Relaxed structures: Im-3m Ta(110) on Pna21 ZnSiN2(010)

11 cells of Ta(110) on 3 of ZnSiN2(010), with [1-13] along [100]; the film is strained by −2.5% and −4.3% in the plane and +3.8% along its normal. The learned potential PET-MAD placed the film on the substrate, for up to three pairs of terminations. DFT then relaxed up to 6 Å on each side of the interface, with the rest of the substrate held and the rest of the film rigid, and the same atoms of each slab alone.

The interface (N72Si36Ta55Zn36), relaxed in r2SCAN+rVV10:
199
Lattice="0 5.2289 0 -15.0559 0 0 0 0 43.2" pbc="T T F"
N -14.305 2.886 7.084
N -9.287 2.886 7.084
N -4.268 2.886 7.084
Zn -10.141 4.562 7.396
Zn -5.123 4.562 7.396
Zn -0.104 4.562 7.396
N -12.053 4.673 7.469
N -7.034 4.673 7.469
N -2.015 4.673 7.469
Si -12.77 3.154 7.568
Si -7.751 3.154 7.568
Si -2.733 3.154 7.568
N -12.053 2.047 8.655
N -7.035 2.047 8.655
N -2.016 2.047 8.655
Si -12.558 0.385 8.826
Si -7.54 0.385 8.826
Si -2.521 0.385 8.826
Zn -10.044 2.131 8.762
Zn -5.026 2.131 8.762
Zn -0.007 2.131 8.762
N -14.292 0.284 9
N -9.273 0.284 9
N -4.255 0.284 9
N -11.782 4.958 10.249
N -6.764 4.958 10.249
N -1.745 4.958 10.249
Zn -12.55 3.071 10.437
Zn -7.531 3.071 10.437
Zn -2.512 3.071 10.437
Si -10.041 4.846 10.411
Si -5.022 4.846 10.411
Si -0.004 4.846 10.411
N -14.583 3.169 10.557
N -9.564 3.169 10.557
N -4.546 3.169 10.557
N -14.578 0.561 11.8
N -9.56 0.561 11.8
N -4.541 0.561 11.8
Zn -12.547 0.439 11.976
Zn -7.528 0.439 11.976
Zn -2.51 0.439 11.976
Si -10.038 2.233 11.957
Si -5.019 2.233 11.957
Si 0 2.233 11.957
N -11.776 2.323 12.124
N -6.757 2.323 12.124
N -1.739 2.323 12.124
N -14.285 2.906 13.358
N -9.267 2.906 13.358
N -4.248 2.906 13.358
Si -12.55 2.994 13.522
Si -7.531 2.994 13.522
Si -2.513 2.994 13.522
Zn -10.037 4.792 13.518
Zn -5.018 4.792 13.518
Zn 0 4.792 13.518
N -12.071 4.665 13.689
N -7.052 4.665 13.689
N -2.033 4.665 13.689
N -12.071 2.051 14.915
N -7.052 2.051 14.915
N -2.033 2.051 14.915
Si -12.55 0.38 15.082
Si -7.531 0.38 15.082
Si -2.513 0.38 15.082
Zn -10.037 2.178 15.086
Zn -5.018 2.178 15.086
Zn 0 2.178 15.086
N -14.285 0.291 15.246
N -9.267 0.291 15.246
N -4.248 0.291 15.246
N -11.776 4.938 16.48
N -6.757 4.938 16.48
N -1.739 4.938 16.48
Zn -12.546 3.051 16.64
Zn -7.528 3.051 16.64
Zn -2.509 3.051 16.64
Si -10.041 4.849 16.644
Si -5.022 4.849 16.644
Si -0.003 4.849 16.644
N -14.58 3.178 16.811
N -9.561 3.178 16.811
N -4.543 3.178 16.811
N -14.58 0.563 18.037
N -9.561 0.563 18.037
N -4.543 0.563 18.037
Zn -12.546 0.436 18.208
Zn -7.528 0.436 18.208
Zn -2.509 0.436 18.208
Si -10.041 2.235 18.204
Si -5.022 2.235 18.204
Si -0.003 2.235 18.204
N -11.776 2.323 18.368
N -6.757 2.323 18.368
N -1.739 2.323 18.368
N -14.291 2.886 19.607
N -9.256 2.94 19.582
N -4.245 2.897 19.606
Zn -10.04 4.815 19.744
Zn -0.01 4.766 19.742
Si -12.556 3.002 19.762
Si -7.521 3.017 19.772
Si -2.512 2.968 19.784
Zn -5.008 4.79 19.761
N -2.037 4.642 19.924
N -12.072 4.674 19.906
N -7.038 4.689 19.925
N -2.036 2.011 21.196
N -12.086 2.073 21.166
N -7.029 2.094 21.185
Si -2.511 0.331 21.328
Si -12.567 0.391 21.29
Si -7.526 0.425 21.299
Zn -0.002 2.082 21.306
Zn -5.002 2.182 21.334
Zn -10.039 2.291 21.316
N -9.264 0.419 21.398
N -14.29 0.198 21.478
N -4.247 0.284 21.491
N -1.71 4.815 22.691
N -11.763 4.962 22.652
N -6.776 4.959 22.709
Si -10.036 5.04 22.808
Zn -12.53 3.064 22.93
Si -15.024 4.687 22.881
Si -5.045 4.875 22.895
Zn -2.479 2.916 23.026
N -14.59 3.002 23.046
Zn -7.483 3.04 23.005
N -9.499 3.399 22.956
N -4.548 3.201 23.051
N -9.649 0.876 24.125
N -4.548 0.618 24.246
N -14.435 0.326 24.256
Zn -2.566 0.077 24.385
Zn -7.711 0.274 24.386
Zn -12.288 0.401 24.407
Si -9.99 2.584 24.391
Si -14.913 1.997 24.46
Si -4.997 2.288 24.474
N -11.707 2.661 24.736
N -6.741 2.391 24.917
N -1.582 1.994 24.998
Ta -14 4.902 26.376
Ta -4.284 0.484 26.451
Ta -9.692 1.066 26.454
Ta -2.946 3.013 26.471
Ta -8.397 3.613 26.476
Ta -11.199 4.131 26.498
Ta -12.605 1.925 26.567
Ta -1.592 0.222 26.739
Ta -6.974 0.951 26.719
Ta -5.668 3.423 26.658
Ta -0.234 2.626 26.811
Ta -11.813 0.464 28.949
Ta -10.467 2.787 28.919
Ta -14.554 1.029 29.024
Ta -2.264 1.552 29.031
Ta -4.985 1.948 28.999
Ta -7.734 2.365 29.003
Ta -13.189 3.371 28.98
Ta -3.603 4.341 28.986
Ta -9.074 5.149 28.958
Ta -0.879 3.937 29.079
Ta -6.329 4.771 29.055
Ta -1.553 0.038 31.427
Ta -4.29 0.513 31.427
Ta -7.028 0.989 31.427
Ta -9.765 1.464 31.427
Ta -12.503 1.939 31.427
Ta -0.184 2.415 31.427
Ta -2.922 2.89 31.427
Ta -5.659 3.365 31.427
Ta -8.397 3.841 31.427
Ta -11.134 4.316 31.427
Ta -13.872 4.792 31.427
Ta -9.079 0.04 33.863
Ta -11.817 0.515 33.863
Ta -14.554 0.99 33.863
Ta -2.236 1.466 33.863
Ta -4.973 1.941 33.863
Ta -7.711 2.416 33.863
Ta -10.448 2.892 33.863
Ta -13.185 3.367 33.863
Ta -0.867 3.842 33.863
Ta -3.604 4.318 33.863
Ta -6.342 4.793 33.863
Ta -1.549 0.042 36.17
Ta -4.286 0.517 36.17
Ta -7.023 0.992 36.17
Ta -9.761 1.468 36.17
Ta -12.498 1.943 36.17
Ta -0.18 2.418 36.17
Ta -2.917 2.894 36.17
Ta -5.655 3.369 36.17
Ta -8.392 3.844 36.17
Ta -11.13 4.32 36.17
Ta -13.867 4.795 36.17

The strained slab of Im-3m Ta(110) alone (Ta55), relaxed in r2SCAN+rVV10:
55
Lattice="0 5.2289 0 -15.0559 0 0 0 0 23.04" pbc="T T F"
Ta -1.482 0.009 6.751
Ta -4.219 0.484 6.751
Ta -6.956 0.96 6.751
Ta -9.694 1.436 6.751
Ta -12.431 1.911 6.751
Ta -0.113 2.386 6.751
Ta -2.85 2.861 6.751
Ta -5.588 3.337 6.751
Ta -8.325 3.812 6.751
Ta -11.063 4.288 6.751
Ta -13.8 4.763 6.751
Ta -9.009 0.01 9.106
Ta -11.747 0.485 9.106
Ta -14.484 0.961 9.106
Ta -2.166 1.436 9.106
Ta -4.903 1.911 9.106
Ta -7.64 2.387 9.106
Ta -10.378 2.862 9.107
Ta -13.115 3.338 9.106
Ta -0.797 3.813 9.106
Ta -3.534 4.288 9.106
Ta -6.272 4.763 9.107
Ta -1.481 0.01 11.522
Ta -4.219 0.485 11.522
Ta -6.956 0.961 11.522
Ta -9.693 1.436 11.522
Ta -12.431 1.911 11.522
Ta -0.113 2.386 11.522
Ta -2.85 2.862 11.522
Ta -5.587 3.337 11.522
Ta -8.325 3.813 11.522
Ta -11.062 4.288 11.522
Ta -13.8 4.763 11.522
Ta -9.007 0.011 13.957
Ta -11.745 0.487 13.957
Ta -14.482 0.962 13.957
Ta -2.164 1.437 13.957
Ta -4.901 1.913 13.957
Ta -7.639 2.388 13.957
Ta -10.376 2.863 13.957
Ta -13.113 3.339 13.957
Ta -0.795 3.814 13.957
Ta -3.533 4.29 13.957
Ta -6.27 4.765 13.957
Ta -1.477 0.013 16.264
Ta -4.214 0.489 16.264
Ta -6.952 0.964 16.264
Ta -9.689 1.439 16.264
Ta -12.427 1.915 16.264
Ta -0.108 2.39 16.264
Ta -2.845 2.865 16.264
Ta -5.583 3.341 16.264
Ta -8.32 3.816 16.264
Ta -11.058 4.291 16.264
Ta -13.795 4.767 16.264

The interface (N72Si36Ta55Zn36), relaxed in r2SCAN+rVV10:
199
Lattice="0 5.2289 0 -15.0559 0 0 0 0 43.2" pbc="T T F"
N -12.035 2.119 7.096
N -7.016 2.119 7.096
N -1.998 2.119 7.096
Zn -10.158 2.077 7.388
Zn -5.139 2.077 7.388
Zn -0.121 2.077 7.388
N -14.257 0.33 7.495
N -9.238 0.33 7.495
N -4.219 0.33 7.495
Si -12.631 0.675 7.602
Si -7.613 0.675 7.602
Si -2.594 0.675 7.602
N -11.761 4.924 8.686
N -6.742 4.924 8.686
N -1.723 4.924 8.686
Zn -12.557 3.094 8.778
Zn -7.538 3.094 8.778
Zn -2.519 3.094 8.778
Si -15.038 4.845 8.85
Si -10.019 4.845 8.85
Si -5.001 4.845 8.85
N -14.577 3.181 9.025
N -9.558 3.181 9.025
N -4.539 3.181 9.025
N -14.584 0.561 10.266
N -9.565 0.561 10.266
N -4.547 0.561 10.266
Si -10.045 2.239 10.423
Si -5.027 2.239 10.423
Si -0.008 2.239 10.423
Zn -12.547 0.447 10.467
Zn -7.528 0.447 10.467
Zn -2.51 0.447 10.467
N -11.784 2.33 10.57
N -6.765 2.33 10.57
N -1.747 2.33 10.57
N -14.29 2.91 11.821
N -9.271 2.91 11.821
N -4.253 2.91 11.821
Si -12.551 2.994 11.975
Si -7.533 2.994 11.975
Si -2.514 2.994 11.975
Zn -10.038 4.793 11.982
Zn -5.019 4.793 11.982
Zn 0 4.793 11.982
N -12.071 4.665 12.146
N -7.052 4.665 12.146
N -2.033 4.665 12.146
N -12.071 2.051 13.371
N -7.052 2.051 13.371
N -2.033 2.051 13.371
Si -12.55 0.38 13.539
Si -7.531 0.38 13.539
Si -2.513 0.38 13.539
Zn -10.037 2.178 13.543
Zn -5.018 2.178 13.543
Zn 0 2.178 13.543
N -14.285 0.291 13.703
N -9.267 0.291 13.703
N -4.248 0.291 13.703
N -11.776 4.938 14.937
N -6.757 4.938 14.937
N -1.739 4.938 14.937
Zn -12.546 3.051 15.097
Zn -7.528 3.051 15.097
Zn -2.509 3.051 15.097
Si -10.041 4.849 15.101
Si -5.022 4.849 15.101
Si -0.003 4.849 15.101
N -14.58 3.178 15.268
N -9.561 3.178 15.268
N -4.543 3.178 15.268
N -14.58 0.563 16.494
N -9.561 0.563 16.494
N -4.543 0.563 16.494
Zn -12.546 0.436 16.665
Zn -7.528 0.436 16.665
Zn -2.509 0.436 16.665
Si -10.041 2.235 16.661
Si -5.022 2.235 16.661
Si -0.003 2.235 16.661
N -11.776 2.323 16.825
N -6.757 2.323 16.825
N -1.739 2.323 16.825
N -14.285 2.906 18.059
N -9.267 2.906 18.059
N -4.248 2.906 18.059
Si -12.55 2.994 18.223
Si -7.531 2.994 18.223
Si -2.513 2.994 18.223
Zn -10.037 4.792 18.219
Zn -5.018 4.792 18.219
Zn 0 4.792 18.219
N -12.071 4.665 18.39
N -7.052 4.665 18.39
N -2.033 4.665 18.39
N -12.074 2.031 19.608
N -7.042 2.061 19.607
N -2.017 2.062 19.621
Si -12.553 0.36 19.795
Si -7.527 0.392 19.765
Si -2.501 0.391 19.789
Zn -15.043 2.159 19.805
Zn -10.04 2.173 19.791
Zn -5.009 2.213 19.801
N -9.266 0.288 19.939
N -4.238 0.328 19.912
N -14.29 0.258 19.966
N -6.733 4.959 21.141
N -11.779 4.888 21.186
N -1.746 4.963 21.217
Zn -12.562 3.006 21.322
Zn -7.519 3.095 21.298
Zn -2.495 3.068 21.343
Si -10.04 4.827 21.331
Si -5.002 4.912 21.317
Si -0.015 4.806 21.362
N -9.542 3.168 21.522
N -4.512 3.253 21.525
N -14.581 3.135 21.58
N -9.551 0.551 22.707
N -4.493 0.675 22.665
N -14.583 0.499 22.759
Zn -7.544 0.52 22.799
N -11.763 2.188 22.949
Si -10.02 2.211 22.915
Si -5.022 2.325 22.911
Zn -12.499 0.264 22.995
Zn -2.49 0.481 23.022
Si -0.013 2.183 22.988
N -6.753 2.343 22.984
N -1.746 2.403 23.096
Zn -5.08 5.084 24.333
N -14.244 2.639 24.449
Si -12.469 2.631 24.444
N -9.27 2.904 24.351
N -4.334 2.96 24.404
Si -7.479 3.083 24.366
N -7.078 4.753 24.381
Si -2.545 3.077 24.508
Zn -14.787 4.757 24.464
Zn -9.93 4.923 24.461
N -12.126 4.335 24.808
N -2.341 4.822 24.901
Ta -12.06 0.685 26.386
Ta -5.31 1.991 26.43
Ta -10.695 3.097 26.368
Ta -6.791 4.887 26.384
Ta -14.788 1.295 26.523
Ta -2.506 1.411 26.504
Ta -13.542 3.679 26.59
Ta -1.226 3.975 26.605
Ta -4.004 4.339 26.563
Ta -8.015 2.467 26.765
Ta -9.445 0.245 26.999
Ta -4.614 0.625 28.946
Ta -5.962 3.457 28.943
Ta -11.468 4.488 28.931
Ta -1.892 0.163 28.953
Ta -7.34 1.079 29.047
Ta -12.845 2.124 28.965
Ta -0.492 2.571 28.986
Ta -3.241 2.983 28.973
Ta -14.204 4.986 28.97
Ta -10.133 1.666 29.083
Ta -8.695 3.946 29.072
Ta -9.407 0.177 31.418
Ta -12.144 0.652 31.418
Ta -14.882 1.127 31.418
Ta -2.563 1.603 31.418
Ta -5.3 2.078 31.418
Ta -8.038 2.553 31.418
Ta -10.775 3.029 31.418
Ta -13.513 3.504 31.418
Ta -1.194 3.979 31.418
Ta -3.932 4.455 31.418
Ta -6.669 4.93 31.418
Ta -1.877 0.178 33.854
Ta -4.614 0.654 33.854
Ta -7.352 1.129 33.854
Ta -10.089 1.604 33.854
Ta -12.827 2.08 33.854
Ta -0.508 2.555 33.854
Ta -3.246 3.03 33.854
Ta -5.983 3.506 33.854
Ta -8.72 3.981 33.854
Ta -11.458 4.456 33.854
Ta -14.195 4.932 33.854
Ta -9.402 0.18 36.16
Ta -12.14 0.656 36.16
Ta -14.877 1.131 36.16
Ta -2.559 1.606 36.16
Ta -5.296 2.082 36.16
Ta -8.033 2.557 36.16
Ta -10.771 3.032 36.16
Ta -13.508 3.508 36.16
Ta -1.19 3.983 36.16
Ta -3.927 4.458 36.16
Ta -6.665 4.934 36.16
